Relaxed crystal structures

Ga4VO8 (C2/m), relaxed in HSE06:
{"group": "C2/m", "cell": {"a": 12.246, "b": 3.024, "c": 9.43, "beta": 125.1}, "sites": [["Ga", "4i", 0.2404, 0, 0.6368], ["Ga", "4i", 0.4609, 0, 0.2824], ["V", "2a", 0, 0, 0], ["O", "4i", 0.1092, 0, 0.6911], ["O", "4i", 0.1632, 0, 0.2149], ["O", "4i", 0.3547, 0, 0.5412], ["O", "4i", 0.4445, 0, 0.0775]]}

Na2CoGaO4 (R-3m), relaxed in HSE06:
{"group": "R-3m", "cell": {"a": 2.923, "c": 31.556}, "sites": [["Na", "6c", 0, 0, 0.2519], ["Co", "3a", 0, 0, 0], ["Ga", "3b", 0, 0, 0.5], ["O", "6c", 0, 0, 0.1329], ["O", "6c", 0, 0, 0.3639]]}

LiGa2V3O8 (R-3m), relaxed in HSE06:
{"group": "R-3m", "cell": {"a": 5.857, "c": 14.258}, "sites": [["Li", "3a", 0, 0, 0], ["Ga", "6c", 0, 0, 0.3797], ["V", "9d", 0.5, 0, 0.5], ["O", "6c", 0, 0, 0.2484], ["O", "18h", 0.1604, 0.8396, 0.0899]]}

Bi2FeGaO6 (P1), relaxed in HSE06:
{"group": "P1", "cell": {"a": 3.824, "b": 6.03, "c": 6.075, "alpha": 74.73, "beta": 87.04, "gamma": 87.3}, "sites": [["Bi", "1a", 0, 0, 0], ["Bi", "1a", -0.0639, 0.5134, 0.5133], ["Fe", "1a", 0.5415, 0.5394, 0.0474], ["Ga", "1a", 0.5425, 0.0345, 0.5507], ["O", "1a", 0.0435, 0.0859, 0.624], ["O", "1a", 0.0392, 0.6151, 0.1024], ["O", "1a", 0.5629, 0.3442, 0.3631], ["O", "1a", 0.5409, 0.8752, 0.8777], ["O", "1a", 0.5867, 0.8238, 0.3825], ["O", "1a", 0.5924, 0.3703, 0.838]]}

Bi2FeGaO6 (R3), relaxed in HSE06:
{"group": "R3", "cell": {"a": 5.559, "c": 13.943}, "sites": [["Bi", "3a", 0, 0, 0], ["Bi", "3a", 0, 0, 0.4986], ["Fe", "3a", 0, 0, 0.2193], ["Ga", "3a", 0, 0, 0.7171], ["O", "9b", 0.453, 0.0203, 0.9483], ["O", "9b", 0.9841, 0.5514, 0.4468]]}

MnFeGaO4 (Imma), relaxed in HSE06:
{"group": "Imma", "cell": {"a": 5.975, "b": 5.998, "c": 8.512}, "sites": [["Mn", "4e", 0, 0.25, 0.6237], ["Fe", "4a", 0, 0, 0], ["Ga", "4c", 0.25, 0.25, 0.25], ["O", "8h", 0, 0.0288, 0.2385], ["O", "8i", 0.2271, 0.25, 0.015]]}

Na2CoGaO4 (Pc), relaxed in HSE06:
{"group": "Pn", "cell": {"a": 5.368, "b": 5.678, "c": 7.015, "beta": 90.34}, "sites": [["Na", "2a", 0.49, 0.1709, 0.124], ["Na", "2a", 0.99, 0.3257, 0.8789], ["Co", "2a", 0.5004, 0.6836, 0.8719], ["Ga", "2a", 0.0014, 0.8118, 0.1271], ["O", "2a", 0.9195, 0.1255, 0.1658], ["O", "2a", 0.4265, 0.3663, 0.8409], ["O", "2a", 0.3408, 0.7949, 0.0876], ["O", "2a", 0.8431, 0.7026, 0.9108]]}

Na2CoGaO4 (P21), relaxed in HSE06:
{"group": "P2_1", "cell": {"a": 7.028, "b": 5.365, "c": 5.659, "beta": 90.1}, "sites": [["Na", "2a", 0.1216, 0.4974, 0.4251], ["Na", "2a", 0.3763, 0.49, 0.9268], ["Co", "2a", 0.1271, 0.0033, 0.064], ["Ga", "2a", 0.3743, 0.0073, 0.5631], ["O", "2a", 0.162, 0.9304, 0.3828], ["O", "2a", 0.336, 0.9203, 0.8766], ["O", "2a", 0.0844, 0.3411, 0.0502], ["O", "2a", 0.4111, 0.3485, 0.5467]]}

Na2CoGaO4 (Pc), relaxed in HSE06:
{"group": "Pc", "cell": {"a": 8.835, "b": 5.661, "c": 8.829, "beta": 105.14}, "sites": [["Na", "2a", 0.1835, 0.1779, 0.3065], ["Na", "2a", 0.0617, 0.6744, 0.4391], ["Na", "2a", 0.6933, 0.1689, 0.8131], ["Na", "2a", 0.5605, 0.674, 0.935], ["Co", "2a", 0.944, 0.8128, 0.0704], ["Co", "2a", 0.8179, 0.3171, 0.1898], ["Ga", "2a", 0.4403, 0.8148, 0.5642], ["Ga", "2a", 0.3201, 0.3124, 0.6898], ["O", "2a", 0.3795, 0.1297, 0.5409], ["O", "2a", 0.297, 0.6283, 0.6305], ["O", "2a", 0.8901, 0.1279, 0.0533], ["O", "2a", 0.7982, 0.6304, 0.1355], ["O", "2a", 0.1339, 0.794, 0.2228], ["O", "2a", 0.965, 0.3023, 0.3828], ["O", "2a", 0.6296, 0.7992, 0.7146], ["O", "2a", 0.4726, 0.2928, 0.878]]}
